Relaxed structures from a DFT study of Co on Al's site at the coherent twin boundary on (111) in Al (Fm-3m)

They can include metastable forms and reference structures, such as a clean host or a free molecule. Learned potentials proposed many of the starting structures, and made any amorphous part.

A guest at one site (Al191Co), relaxed in r2SCAN:
192
Lattice="8.4746 -4.8928 0 0 9.7857 0 0 0 37.0074" pbc="T T T"
Al 5.65 -3.262 2.283
Al 1.411 -0.812 2.292
Al 4.239 -0.812 2.292
Al 7.064 -0.816 2.289
Al 0.002 1.628 2.292
Al 2.825 1.631 2.304
Al 5.648 1.628 2.292
Al 1.416 4.077 2.292
Al 4.234 4.077 2.292
Al 7.061 4.077 2.289
Al 0 6.524 2.283
Al 2.825 6.525 2.289
Al 2.825 -1.62 4.605
Al 5.652 -1.634 4.6
Al 1.418 0.819 4.633
Al 4.232 0.819 4.633
Al 7.066 0.815 4.6
Al 0.009 3.257 4.605
Al 2.825 3.256 4.633
Al 5.64 3.257 4.605
Al 8.472 3.259 4.6
Al 1.411 5.712 4.6
Al 4.238 5.712 4.6
Al 7.059 5.707 4.6
Al 7.094 -2.463 6.912
Al 4.236 -2.411 6.912
Al 5.678 -0.016 6.889
Al 7.031 2.43 6.912
Al 0.03 4.874 6.912
Al 2.825 4.925 6.889
Al 5.62 4.874 6.912
Al 8.447 4.877 6.889
Al 1.414 7.375 6.912
Al 2.825 0.055 6.979
Al 1.46 2.419 6.979
Al 4.189 2.419 6.979
Al 5.65 -3.262 9.203
Al 7.07 -0.82 9.203
Al 1.443 -0.726 9.203
Al 4.207 -0.726 9.203
Al 0.093 1.612 9.203
Co 2.825 1.631 9.203
Al 5.557 1.612 9.203
Al 1.475 4.006 9.203
Al 4.175 4.006 9.203
Al 7.054 4.073 9.203
Al 0 6.524 9.203
Al 2.825 6.533 9.203
Al 2.825 0.055 11.428
Al 1.46 2.419 11.428
Al 4.189 2.419 11.428
Al 7.094 -2.463 11.494
Al 4.236 -2.411 11.494
Al 5.678 -0.016 11.518
Al 7.031 2.43 11.494
Al 0.03 4.874 11.494
Al 2.825 4.925 11.518
Al 5.62 4.874 11.494
Al 8.447 4.877 11.518
Al 1.414 7.375 11.494
Al 2.825 -1.62 13.801
Al 5.652 -1.634 13.807
Al 1.418 0.819 13.773
Al 4.232 0.819 13.773
Al 7.066 0.815 13.807
Al 0.009 3.257 13.801
Al 2.825 3.256 13.773
Al 5.64 3.257 13.801
Al 8.472 3.259 13.807
Al 1.411 5.712 13.807
Al 4.238 5.712 13.807
Al 7.059 5.707 13.807
Al 5.65 -3.262 16.124
Al 1.411 -0.812 16.115
Al 4.239 -0.812 16.115
Al 7.064 -0.816 16.117
Al 0.002 1.628 16.115
Al 2.825 1.631 16.103
Al 5.648 1.628 16.115
Al 1.416 4.077 16.115
Al 4.234 4.077 16.115
Al 7.061 4.077 16.117
Al 0 6.524 16.124
Al 2.825 6.525 16.117
Al 4.237 -2.446 18.431
Al 7.063 -2.446 18.431
Al 2.825 0.001 18.431
Al 5.651 -0.001 18.431
Al 1.413 2.446 18.431
Al 4.237 2.446 18.431
Al 7.061 2.447 18.431
Al 0 4.892 18.431
Al 2.825 4.894 18.431
Al 5.65 4.892 18.431
Al 8.473 4.892 18.431
Al 1.413 7.34 18.431
Al 7.063 -4.077 20.743
Al 2.825 -1.63 20.744
Al 5.649 -1.631 20.743
Al 1.412 0.815 20.743
Al 4.238 0.815 20.743
Al 7.062 0.816 20.743
Al 0.001 3.261 20.744
Al 2.825 3.262 20.743
Al 5.649 3.261 20.744
Al 1.412 5.708 20.743
Al 4.237 5.708 20.743
Al 0 8.155 20.743
Al 5.65 -3.262 23.061
Al 1.412 -0.815 23.062
Al 4.237 -0.815 23.062
Al 7.062 -0.815 23.062
Al 0 1.631 23.062
Al 2.825 1.631 23.061
Al 5.65 1.631 23.062
Al 1.413 4.077 23.062
Al 4.237 4.077 23.062
Al 7.063 4.078 23.062
Al 0 6.524 23.061
Al 2.825 6.523 23.062
Al 4.237 -2.446 25.373
Al 7.062 -2.447 25.373
Al 0 0 25.375
Al 2.825 -0.001 25.375
Al 5.649 0 25.375
Al 1.412 2.447 25.375
Al 4.238 2.447 25.375
Al 7.062 2.446 25.373
Al 0 4.893 25.373
Al 2.825 4.892 25.375
Al 5.65 4.893 25.373
Al 1.412 7.339 25.373
Al 7.062 -4.077 27.707
Al 5.65 -1.631 27.707
Al 8.473 -1.63 27.707
Al 1.412 0.815 27.707
Al 4.238 0.815 27.707
Al 7.062 0.816 27.707
Al 2.825 3.263 27.707
Al 5.652 3.263 27.707
Al 1.412 5.708 27.707
Al 4.237 5.708 27.707
Al 0 8.155 27.707
Al 2.825 8.152 27.707
Al 4.237 -2.446 30.041
Al 7.062 -2.447 30.041
Al 0 0 30.04
Al 2.825 -0.001 30.039
Al 5.649 0 30.04
Al 1.412 2.447 30.039
Al 4.238 2.447 30.039
Al 7.062 2.446 30.041
Al 0 4.893 30.041
Al 2.825 4.892 30.04
Al 5.65 4.893 30.041
Al 1.412 7.339 30.041
Al 5.65 -3.262 32.353
Al 1.412 -0.815 32.352
Al 4.237 -0.815 32.352
Al 7.062 -0.815 32.352
Al 0 1.631 32.352
Al 2.825 1.631 32.353
Al 5.65 1.631 32.352
Al 1.413 4.077 32.352
Al 4.237 4.077 32.352
Al 7.063 4.078 32.352
Al 0 6.524 32.353
Al 2.825 6.523 32.352
Al 7.063 -4.077 34.671
Al 2.825 -1.63 34.67
Al 5.649 -1.631 34.671
Al 1.412 0.815 34.671
Al 4.238 0.815 34.671
Al 7.062 0.816 34.671
Al 0.001 3.261 34.67
Al 2.825 3.262 34.671
Al 5.649 3.261 34.67
Al 1.412 5.708 34.671
Al 4.237 5.708 34.671
Al 0 8.155 34.671
Al 4.237 -2.446 36.984
Al 7.063 -2.446 36.984
Al 2.825 0.001 36.983
Al 5.651 -0.001 36.983
Al 1.413 2.446 36.983
Al 4.237 2.446 36.983
Al 7.061 2.447 36.984
Al 0 4.892 36.984
Al 2.825 4.894 36.983
Al 5.65 4.892 36.984
Al 8.473 4.892 36.983
Al 1.413 7.34 36.984

A guest at one site (Al191Co), relaxed in r2SCAN:
192
Lattice="8.4746 -4.8928 0 0 9.7857 0 0 0 37.0074" pbc="T T T"
Al 5.661 -3.268 2.291
Al 1.408 -0.813 2.318
Al 4.242 -0.818 2.284
Al 7.062 -0.81 2.284
Al 0 1.626 2.318
Al 2.814 1.624 2.291
Al 5.645 1.629 2.284
Al 1.412 4.082 2.284
Al 4.233 4.075 2.284
Al 7.066 4.08 2.318
Al 0 6.537 2.291
Al 2.829 6.521 2.284
Al 2.851 -1.646 4.585
Al 5.678 -1.65 4.602
Al 4.207 0.8 4.602
Al 7.064 0.85 4.602
Al 2.796 3.243 4.602
Al 5.624 3.247 4.585
Al 0 3.292 4.585
Al 1.411 5.742 4.602
Al 4.268 5.693 4.602
Al 7.112 -4.106 4.656
Al 1.363 0.787 4.656
Al 0 8.212 4.656
Co 0 0 6.8
Al 7.113 -2.53 6.877
Al 4.241 -2.448 6.878
Al 2.727 -0.002 6.877
Al 5.65 0 6.88
Al 1.361 2.362 6.877
Al 4.234 2.444 6.878
Al 7.109 2.533 6.877
Al 0 4.897 6.878
Al 2.825 4.893 6.88
Al 5.748 4.891 6.877
Al 1.365 7.425 6.877
Al 1.365 -0.788 9.123
Al 0 1.576 9.123
Al 7.11 4.105 9.123
Al 5.63 -3.251 9.192
Al 4.214 -0.802 9.171
Al 7.062 -0.842 9.171
Al 2.844 1.642 9.192
Al 5.673 1.644 9.171
Al 1.412 4.051 9.171
Al 4.261 4.091 9.171
Al 0 6.501 9.192
Al 2.802 6.537 9.171
Al 7.067 -2.452 11.5
Al 4.231 -2.443 11.5
Al 0 0 11.473
Al 2.817 -0.001 11.5
Al 5.65 0 11.493
Al 1.407 2.441 11.5
Al 4.243 2.45 11.5
Al 7.065 2.454 11.5
Al 0 4.886 11.5
Al 2.825 4.893 11.493
Al 5.657 4.891 11.5
Al 1.41 7.346 11.5
Al 7.063 -4.078 13.811
Al 2.825 -1.631 13.813
Al 5.652 -1.631 13.806
Al 1.411 0.815 13.811
Al 4.236 0.814 13.806
Al 7.062 0.817 13.806
Al 0 3.262 13.813
Al 2.823 3.261 13.806
Al 5.649 3.262 13.813
Al 1.413 5.71 13.806
Al 4.239 5.707 13.806
Al 0 8.156 13.811
Al 5.651 -3.263 16.125
Al 1.413 -0.816 16.127
Al 4.238 -0.816 16.126
Al 7.063 -0.815 16.126
Al 0 1.631 16.127
Al 2.823 1.63 16.125
Al 5.649 1.631 16.126
Al 1.412 4.078 16.126
Al 4.237 4.077 16.126
Al 7.062 4.077 16.127
Al 0 6.526 16.125
Al 2.825 6.524 16.126
Al 4.237 -2.446 18.44
Al 7.062 -2.445 18.437
Al 0 0 18.437
Al 2.826 0 18.437
Al 5.65 0 18.441
Al 1.413 2.448 18.437
Al 4.237 2.446 18.44
Al 7.061 2.445 18.437
Al 0 4.893 18.44
Al 2.825 4.893 18.441
Al 5.648 4.892 18.437
Al 1.413 7.338 18.437
Al 7.062 -4.077 20.75
Al 2.823 -1.63 20.751
Al 5.65 -1.632 20.752
Al 1.413 0.816 20.75
Al 4.237 0.816 20.752
Al 7.063 0.816 20.752
Al 0 3.26 20.751
Al 2.825 3.261 20.752
Al 5.651 3.263 20.751
Al 1.412 5.709 20.752
Al 4.238 5.709 20.752
Al 0 8.154 20.75
Al 5.65 -3.262 23.07
Al 1.412 -0.815 23.07
Al 4.237 -0.816 23.068
Al 7.063 -0.816 23.068
Al 0 1.631 23.07
Al 2.825 1.631 23.07
Al 5.65 1.632 23.068
Al 1.412 4.077 23.068
Al 4.238 4.077 23.068
Al 7.062 4.078 23.07
Al 0 6.524 23.07
Al 2.825 6.524 23.068
Al 4.237 -2.446 25.38
Al 7.062 -2.446 25.38
Al 0 0 25.38
Al 2.825 0 25.38
Al 5.65 0 25.38
Al 1.413 2.447 25.38
Al 4.238 2.447 25.38
Al 7.062 2.446 25.38
Al 0 4.892 25.38
Al 2.825 4.893 25.38
Al 5.649 4.893 25.38
Al 1.413 7.339 25.38
Al 7.061 -4.077 27.712
Al 2.825 -1.631 27.713
Al 5.65 -1.631 27.714
Al 1.413 0.816 27.712
Al 4.237 0.815 27.714
Al 7.062 0.815 27.714
Al 0 3.262 27.713
Al 2.825 3.262 27.714
Al 5.649 3.262 27.713
Al 1.413 5.708 27.714
Al 4.237 5.708 27.714
Al 0 8.154 27.712
Al 4.237 -2.446 30.047
Al 7.062 -2.447 30.046
Al 0 0 30.046
Al 2.825 0 30.046
Al 5.65 0 30.048
Al 1.413 2.446 30.046
Al 4.238 2.447 30.047
Al 7.062 2.446 30.046
Al 0 4.892 30.047
Al 2.825 4.893 30.048
Al 5.65 4.893 30.046
Al 1.412 7.339 30.046
Al 5.65 -3.262 32.357
Al 1.413 -0.816 32.356
Al 4.237 -0.815 32.358
Al 7.062 -0.816 32.358
Al 0 1.631 32.356
Al 2.824 1.631 32.357
Al 5.65 1.631 32.358
Al 1.412 4.077 32.358
Al 4.238 4.078 32.358
Al 7.062 4.077 32.356
Al 0 6.524 32.357
Al 2.824 6.524 32.358
Al 7.063 -4.078 34.673
Al 2.825 -1.631 34.673
Al 5.65 -1.632 34.674
Al 1.412 0.815 34.673
Al 4.237 0.816 34.674
Al 7.063 0.816 34.674
Al 0 3.263 34.673
Al 2.825 3.261 34.674
Al 5.649 3.262 34.673
Al 1.412 5.709 34.674
Al 4.238 5.708 34.674
Al 0 8.155 34.673
Al 4.239 -2.447 36.984
Al 7.065 -2.447 36.987
Al 0 0 37.001
Al 2.823 -0.002 36.987
Al 5.65 0 36.977
Al 1.41 2.446 36.987
Al 4.236 2.445 36.984
Al 7.061 2.449 36.987
Al 0 4.895 36.984
Al 2.825 4.893 36.977
Al 5.651 4.891 36.987
Al 1.414 7.342 36.987

A guest at one site (Al191Co), relaxed in r2SCAN:
192
Lattice="8.4746 -4.8928 0 0 9.7857 0 0 0 37.0074" pbc="T T T"
Al 0.004 0.002 0.011
Al 2.821 0.002 0.011
Al 1.412 2.442 0.011
Al 5.68 -3.277 2.289
Al 4.264 -0.831 2.272
Al 7.091 -0.834 2.289
Al 5.619 1.616 2.289
Al 1.412 4.108 2.272
Al 4.209 4.059 2.289
Al 7.036 4.062 2.272
Al 0.002 6.558 2.289
Al 2.823 6.558 2.289
Al 1.412 -0.758 2.35
Al 0.049 1.602 2.35
Al 2.776 1.602 2.35
Co 1.412 0.815 4.547
Al 7.158 -4.077 4.571
Al 5.649 -1.631 4.573
Al 2.777 -1.549 4.571
Al 4.142 0.816 4.571
Al 7.062 0.815 4.573
Al 0.047 3.179 4.571
Al 2.778 3.179 4.571
Al 5.651 3.262 4.573
Al 1.412 5.707 4.573
Al 4.237 5.708 4.573
Al 0.048 8.237 4.571
Al 4.209 -2.427 6.85
Al 0.051 0.029 6.783
Al 2.774 0.029 6.783
Al 5.618 0.015 6.85
Al 1.412 2.388 6.783
Al 7.091 2.466 6.85
Al 0.003 4.858 6.85
Al 2.822 4.858 6.85
Al 5.681 4.908 6.85
Al 7.039 -2.433 6.866
Al 4.261 2.46 6.866
Al 1.412 7.312 6.866
Al 1.412 -0.81 9.147
Al 0.005 1.628 9.147
Al 2.82 1.628 9.147
Al 4.228 -0.81 9.173
Al 7.062 -0.813 9.18
Al 5.652 1.63 9.18
Al 8.473 1.629 9.18
Al 1.412 4.067 9.173
Al 4.238 4.08 9.18
Al 7.071 4.083 9.173
Al 2.827 6.522 9.18
Al 5.647 6.523 9.18
Al 4.237 -2.444 11.505
Al 7.066 -2.448 11.507
Al 0.003 0.002 11.5
Al 2.822 0.002 11.5
Al 5.648 -0.001 11.505
Al 1.412 2.443 11.5
Al 4.234 2.444 11.507
Al 7.063 2.448 11.505
Al 0.002 4.891 11.505
Al 2.823 4.891 11.505
Al 5.652 4.892 11.505
Al 1.412 7.343 11.507
Al 2.826 -1.63 13.812
Al 5.651 -1.632 13.813
Al 1.412 0.815 13.818
Al 4.237 0.814 13.812
Al 7.062 0.815 13.815
Al 0.002 3.263 13.812
Al 2.823 3.263 13.812
Al 5.648 3.261 13.813
Al 8.473 3.263 13.812
Al 1.412 5.71 13.813
Al 4.237 5.708 13.815
Al 7.062 5.706 13.812
Al 5.65 -3.262 16.131
Al 1.412 -0.816 16.13
Al 4.237 -0.816 16.131
Al 7.062 -0.816 16.131
Al 0 1.631 16.13
Al 2.825 1.631 16.13
Al 5.649 1.631 16.131
Al 1.412 4.077 16.131
Al 4.237 4.077 16.131
Al 7.062 4.077 16.131
Al 0 6.524 16.131
Al 2.825 6.524 16.131
Al 4.237 -2.446 18.444
Al 7.063 -2.447 18.444
Al 0 0 18.443
Al 2.825 0 18.443
Al 5.649 0 18.444
Al 1.412 2.447 18.443
Al 4.237 2.446 18.444
Al 7.062 2.447 18.444
Al 0 4.892 18.444
Al 2.825 4.892 18.444
Al 5.65 4.893 18.444
Al 1.412 7.34 18.444
Al 7.063 -4.077 20.758
Al 2.824 -1.631 20.758
Al 5.65 -1.631 20.757
Al 1.412 0.815 20.758
Al 4.237 0.816 20.758
Al 7.062 0.815 20.757
Al 0 3.261 20.758
Al 2.825 3.261 20.758
Al 5.65 3.262 20.757
Al 1.412 5.708 20.757
Al 4.237 5.708 20.757
Al 0.001 8.155 20.758
Al 5.65 -3.262 23.074
Al 1.412 -0.815 23.074
Al 4.238 -0.816 23.074
Al 7.062 -0.816 23.074
Al 0 1.631 23.074
Al 2.825 1.631 23.074
Al 5.649 1.631 23.074
Al 1.412 4.078 23.074
Al 4.237 4.077 23.074
Al 7.062 4.077 23.074
Al 0 6.524 23.074
Al 2.825 6.524 23.074
Al 4.238 -2.446 25.386
Al 7.063 -2.447 25.385
Al -0.001 0 25.384
Al 2.826 0 25.384
Al 5.65 0 25.386
Al 1.412 2.447 25.384
Al 4.237 2.446 25.385
Al 7.062 2.447 25.386
Al 0 4.893 25.386
Al 2.825 4.893 25.386
Al 5.65 4.892 25.386
Al 1.412 7.34 25.385
Al 7.062 -4.078 27.718
Al 2.825 -1.631 27.718
Al 5.65 -1.631 27.718
Al 1.412 0.815 27.718
Al 4.237 0.815 27.718
Al 7.062 0.815 27.719
Al 0 3.262 27.718
Al 2.825 3.262 27.718
Al 5.65 3.262 27.718
Al 1.412 5.708 27.718
Al 4.237 5.708 27.719
Al 0 8.155 27.718
Al 7.062 -2.447 30.05
Al 4.237 2.446 30.05
Al 1.412 7.34 30.05
Al 4.237 -2.446 30.052
Al 0 0 30.05
Al 2.825 0 30.05
Al 5.649 0.001 30.052
Al 1.412 2.447 30.05
Al 7.063 2.446 30.052
Al 0 4.892 30.052
Al 2.825 4.892 30.052
Al 5.65 4.893 30.052
Al 5.65 -3.262 32.361
Al 1.412 -0.815 32.361
Al 4.239 -0.816 32.361
Al 7.062 -0.816 32.361
Al 0 1.631 32.361
Al 2.824 1.631 32.361
Al 5.649 1.631 32.361
Al 1.412 4.079 32.361
Al 4.237 4.077 32.361
Al 7.061 4.077 32.361
Al 0 6.524 32.361
Al 2.824 6.524 32.361
Al 2.826 -1.628 34.68
Al 5.65 -1.631 34.677
Al 1.412 0.815 34.693
Al 4.236 0.813 34.68
Al 7.062 0.815 34.67
Al 0.003 3.262 34.68
Al 2.822 3.262 34.68
Al 5.649 3.262 34.677
Al 8.473 3.265 34.68
Al 1.412 5.709 34.677
Al 4.237 5.708 34.67
Al 7.064 5.706 34.68
Al 7.072 -2.452 36.988
Al 4.241 -2.449 36.983
Al 5.654 -0.002 36.983
Al 4.228 2.441 36.988
Al 7.058 2.444 36.983
Al 0 4.898 36.983
Al 2.825 4.898 36.983
Al 5.645 4.891 36.983
Al 1.412 7.35 36.988

A guest at one site (Al191Co), relaxed in r2SCAN:
192
Lattice="8.4746 -4.8928 0 0 9.7857 0 0 0 37.0074" pbc="T T T"
Al 2.825 0.057 0.043
Al 1.462 2.418 0.043
Al 4.188 2.418 0.043
Al 5.65 -3.262 2.259
Al 7.062 -0.816 2.26
Al 1.46 -0.733 2.26
Al 4.19 -0.733 2.26
Al 0.095 1.631 2.26
Co 2.825 1.631 2.264
Al 5.555 1.631 2.26
Al 1.46 3.995 2.26
Al 4.189 3.995 2.26
Al 7.062 4.077 2.26
Al 0 6.524 2.259
Al 2.825 6.524 2.26
Al 7.092 -4.062 4.543
Al 5.621 -1.613 4.543
Al 1.461 0.844 4.479
Al 4.188 0.844 4.479
Al 7.032 0.831 4.543
Al 2.825 3.205 4.479
Al 1.414 5.675 4.543
Al 4.236 5.675 4.543
Al 0.028 8.173 4.543
Al 8.449 -1.616 4.558
Al 5.675 3.277 4.558
Al 2.825 8.125 4.558
Al 0.012 0.007 6.846
Al 2.825 0.005 6.816
Al 5.638 0.007 6.846
Al 1.417 2.444 6.816
Al 4.233 2.444 6.816
Al 2.825 4.879 6.846
Al 7.059 -2.444 6.853
Al 8.471 0.002 6.853
Al 7.065 2.448 6.853
Al 5.653 4.894 6.853
Al 1.413 7.336 6.853
Al 4.237 7.336 6.853
Al 5.65 -3.262 9.186
Al 1.413 -0.815 9.177
Al 4.236 -0.815 9.177
Al 7.062 -0.815 9.18
Al 0.001 1.631 9.177
Al 2.825 1.631 9.166
Al 5.649 1.631 9.177
Al 1.413 4.076 9.177
Al 4.237 4.076 9.177
Al 7.062 4.078 9.18
Al 0 6.524 9.186
Al 2.825 6.523 9.18
Al 4.236 -2.445 11.509
Al 7.064 -2.446 11.509
Al 0 0 11.509
Al 2.825 0.001 11.511
Al 5.65 0 11.509
Al 1.413 2.446 11.511
Al 4.237 2.446 11.511
Al 7.061 2.447 11.509
Al 0 4.891 11.509
Al 2.825 4.893 11.509
Al 5.649 4.891 11.509
Al 1.413 7.34 11.509
Al 7.063 -4.078 13.82
Al 2.825 -1.63 13.82
Al 5.65 -1.63 13.82
Al 1.412 0.815 13.818
Al 4.238 0.815 13.818
Al 7.061 0.815 13.82
Al 0.001 3.261 13.82
Al 2.825 3.263 13.818
Al 5.649 3.261 13.82
Al 1.413 5.708 13.82
Al 4.237 5.708 13.82
Al 0 8.155 13.82
Al 5.65 -3.262 16.136
Al 1.413 -0.815 16.137
Al 4.237 -0.815 16.137
Al 7.062 -0.816 16.137
Al 0 1.631 16.137
Al 2.825 1.631 16.135
Al 5.649 1.631 16.137
Al 1.412 4.077 16.137
Al 4.238 4.077 16.137
Al 7.062 4.077 16.137
Al 0 6.524 16.136
Al 2.825 6.524 16.137
Al 4.237 -2.446 18.449
Al 7.063 -2.447 18.449
Al 0.001 0 18.45
Al 5.649 0 18.45
Al 7.062 2.446 18.449
Al 0 4.892 18.449
Al 2.825 4.892 18.45
Al 5.649 4.892 18.449
Al 1.413 7.34 18.449
Al 2.825 0 18.451
Al 1.413 2.446 18.451
Al 4.237 2.446 18.451
Al 7.062 -4.077 20.762
Al 2.825 -1.632 20.763
Al 5.65 -1.631 20.762
Al 1.413 0.816 20.763
Al 4.237 0.816 20.763
Al 7.062 0.815 20.762
Al -0.001 3.262 20.763
Al 2.825 3.261 20.763
Al 5.65 3.262 20.763
Al 1.413 5.708 20.762
Al 4.237 5.708 20.762
Al 0 8.155 20.762
Al 5.65 -3.262 23.08
Al 1.412 -0.815 23.079
Al 4.237 -0.815 23.079
Al 7.062 -0.815 23.08
Al 0 1.631 23.079
Al 2.825 1.631 23.078
Al 5.65 1.631 23.079
Al 1.413 4.077 23.079
Al 4.237 4.077 23.079
Al 7.063 4.078 23.08
Al 0 6.524 23.08
Al 2.825 6.523 23.08
Al 4.237 -2.446 25.391
Al 7.062 -2.446 25.391
Al 0.001 0 25.391
Al 2.825 0 25.391
Al 5.649 0 25.391
Al 1.412 2.446 25.391
Al 4.237 2.446 25.391
Al 7.062 2.446 25.391
Al 0 4.893 25.391
Al 2.825 4.892 25.391
Al 5.65 4.893 25.391
Al 1.413 7.339 25.391
Al 7.063 -4.078 27.724
Al 2.825 -1.63 27.723
Al 5.65 -1.631 27.724
Al 1.413 0.816 27.723
Al 4.237 0.816 27.723
Al 7.062 0.815 27.724
Al 0.001 3.261 27.723
Al 2.825 3.262 27.723
Al 5.649 3.261 27.723
Al 1.413 5.708 27.724
Al 4.237 5.708 27.724
Al 0 8.155 27.724
Al 4.237 -2.446 30.056
Al 7.063 -2.447 30.056
Al 2.825 0 30.055
Al 5.651 -0.001 30.055
Al 1.413 2.446 30.055
Al 4.237 2.446 30.055
Al 7.061 2.446 30.056
Al 0.001 4.892 30.056
Al 2.825 4.894 30.055
Al 5.649 4.892 30.056
Al 8.474 4.892 30.055
Al 1.413 7.34 30.056
Al 5.65 -3.262 32.358
Al 1.411 -0.813 32.367
Al 4.238 -0.813 32.367
Al 7.063 -0.816 32.364
Al 0.001 1.629 32.367
Al 2.825 1.631 32.379
Al 5.648 1.629 32.367
Al 1.415 4.077 32.367
Al 4.235 4.077 32.367
Al 7.062 4.077 32.364
Al 0 6.524 32.358
Al 2.825 6.524 32.364
Al 2.825 -1.619 34.682
Al 5.653 -1.633 34.675
Al 1.417 0.818 34.71
Al 4.233 0.818 34.71
Al 7.066 0.814 34.675
Al 0.01 3.256 34.682
Al 2.825 3.256 34.71
Al 5.64 3.256 34.682
Al 8.471 3.259 34.675
Al 1.412 5.712 34.675
Al 4.238 5.712 34.675
Al 7.059 5.707 34.675
Al 7.092 -2.462 36.988
Al 4.236 -2.413 36.988
Al 5.675 -0.014 36.971
Al 7.033 2.431 36.988
Al 0.028 4.875 36.988
Al 2.825 4.922 36.971
Al 5.622 4.875 36.988
Al 8.45 4.878 36.971
Al 1.414 7.372 36.988

A guest at one site (Al191Co), relaxed in r2SCAN:
192
Lattice="8.4746 -4.8928 0 0 9.7857 0 0 0 37.0074" pbc="T T T"
Al 5.624 -3.247 2.248
Al 1.364 -0.787 2.168
Al 4.207 -0.801 2.23
Al 7.065 -0.849 2.23
Al 0 1.575 2.168
Al 2.85 1.646 2.248
Al 5.678 1.65 2.23
Al 1.41 4.044 2.23
Al 4.268 4.092 2.23
Al 7.111 4.105 2.168
Al 0 6.494 2.248
Al 2.797 6.543 2.23
Al 7.066 -4.08 4.512
Al 2.816 -1.626 4.542
Al 5.647 -1.629 4.548
Al 1.409 0.813 4.512
Al 4.24 0.817 4.548
Al 7.062 0.812 4.548
Al 0 3.252 4.542
Al 2.828 3.264 4.548
Al 5.659 3.267 4.542
Al 1.413 5.705 4.548
Al 4.234 5.71 4.548
Al 0 8.159 4.512
Al 7.061 -2.45 6.85
Al 0 0 6.836
Al 2.822 0.002 6.85
Al 1.413 2.443 6.85
Al 7.066 2.447 6.85
Al 5.652 4.895 6.85
Al 1.409 7.34 6.85
Al 4.236 -2.446 6.852
Al 5.65 0 6.859
Al 4.239 2.447 6.852
Al 0 4.891 6.852
Al 2.825 4.893 6.859
Al 5.65 -3.262 9.182
Al 1.412 -0.815 9.182
Al 4.236 -0.816 9.183
Al 7.063 -0.816 9.183
Al 0 1.631 9.182
Al 2.825 1.631 9.182
Al 5.65 1.632 9.183
Al 1.412 4.076 9.183
Al 4.238 4.077 9.183
Al 7.063 4.078 9.182
Al 0 6.524 9.182
Al 2.824 6.525 9.183
Al 4.237 -2.446 11.515
Al 7.062 -2.446 11.512
Al 0 0 11.515
Al 2.825 0 11.512
Al 5.65 0 11.515
Al 1.413 2.447 11.512
Al 4.238 2.447 11.515
Al 7.062 2.446 11.512
Al 0 4.893 11.515
Al 2.825 4.893 11.515
Al 5.649 4.893 11.512
Al 1.413 7.339 11.512
Al 7.061 -4.077 13.825
Al 2.823 -1.63 13.825
Al 5.65 -1.632 13.825
Al 1.413 0.816 13.825
Al 4.237 0.816 13.825
Al 7.063 0.816 13.825
Al 0 3.26 13.825
Al 2.825 3.261 13.825
Al 5.651 3.263 13.825
Al 1.412 5.709 13.825
Al 4.238 5.709 13.825
Al 0 8.154 13.825
Al 5.65 -3.262 16.143
Al 1.412 -0.815 16.143
Al 4.237 -0.816 16.141
Al 7.063 -0.816 16.141
Al 0 1.63 16.143
Al 2.825 1.631 16.143
Al 5.65 1.631 16.141
Al 1.412 4.077 16.141
Al 4.238 4.077 16.141
Al 7.063 4.078 16.143
Al 0 6.524 16.143
Al 2.825 6.524 16.141
Al 4.237 -2.446 18.455
Al 7.063 -2.447 18.455
Al 0 0 18.455
Al 2.824 0 18.455
Al 5.65 0 18.455
Al 1.412 2.446 18.455
Al 4.237 2.446 18.455
Al 7.063 2.447 18.455
Al 0 4.893 18.455
Al 2.825 4.893 18.455
Al 5.65 4.893 18.455
Al 1.412 7.34 18.455
Al 7.063 -4.078 20.768
Al 2.825 -1.631 20.768
Al 5.65 -1.631 20.769
Al 1.412 0.815 20.768
Al 4.237 0.816 20.769
Al 7.063 0.816 20.769
Al 0 3.262 20.768
Al 2.825 3.261 20.769
Al 5.65 3.262 20.768
Al 1.412 5.709 20.769
Al 4.238 5.708 20.769
Al 0 8.155 20.768
Al 5.651 -3.263 23.085
Al 1.413 -0.816 23.086
Al 4.237 -0.816 23.086
Al 7.063 -0.816 23.086
Al 0 1.632 23.086
Al 2.823 1.63 23.085
Al 5.65 1.632 23.086
Al 1.412 4.077 23.086
Al 4.238 4.077 23.086
Al 7.061 4.077 23.086
Al 0 6.526 23.085
Al 2.825 6.524 23.086
Al 4.238 -2.447 25.395
Al 7.062 -2.446 25.398
Al 0 0 25.396
Al 2.825 0 25.398
Al 5.65 0 25.395
Al 1.413 2.447 25.398
Al 4.237 2.446 25.395
Al 7.062 2.446 25.398
Al 0 4.893 25.395
Al 2.825 4.893 25.395
Al 5.649 4.893 25.398
Al 1.413 7.339 25.398
Al 7.063 -4.078 27.728
Al 2.825 -1.631 27.728
Al 5.65 -1.632 27.728
Al 1.412 0.815 27.728
Al 4.236 0.816 27.728
Al 7.063 0.816 27.728
Al 0 3.261 27.728
Al 2.824 3.261 27.728
Al 5.65 3.262 27.728
Al 1.412 5.709 27.728
Al 4.238 5.708 27.728
Al 0 8.155 27.728
Al 4.239 -2.447 30.058
Al 7.066 -2.447 30.061
Al 0 0 30.074
Al 2.822 -0.002 30.061
Al 5.65 0 30.052
Al 1.409 2.446 30.061
Al 4.236 2.446 30.058
Al 7.061 2.45 30.061
Al 0 4.894 30.058
Al 2.825 4.893 30.052
Al 5.652 4.89 30.061
Al 1.413 7.343 30.061
Al 5.659 -3.267 32.368
Al 1.409 -0.813 32.398
Al 4.24 -0.817 32.363
Al 7.062 -0.812 32.363
Al 0 1.627 32.398
Al 2.816 1.626 32.368
Al 5.647 1.629 32.363
Al 1.413 4.081 32.363
Al 4.234 4.076 32.363
Al 7.066 4.08 32.398
Al 0 6.534 32.368
Al 2.828 6.522 32.363
Al 7.111 -4.105 34.743
Al 2.85 -1.646 34.663
Al 5.678 -1.65 34.68
Al 1.364 0.787 34.743
Al 4.207 0.801 34.68
Al 7.065 0.849 34.68
Al 2.797 3.243 34.68
Al 5.624 3.247 34.663
Al 0 3.291 34.663
Al 1.41 5.742 34.68
Al 4.268 5.694 34.68
Al 0 8.211 34.743
Al 7.109 -2.527 36.959
Al 4.237 -2.446 36.959
Co 0 0 36.959
Al 2.731 0 36.959
Al 5.65 0 36.959
Al 1.366 2.366 36.959
Al 4.237 2.446 36.959
Al 7.109 2.527 36.959
Al 0 4.893 36.959
Al 2.825 4.893 36.959
Al 5.743 4.893 36.959
Al 1.366 7.42 36.959
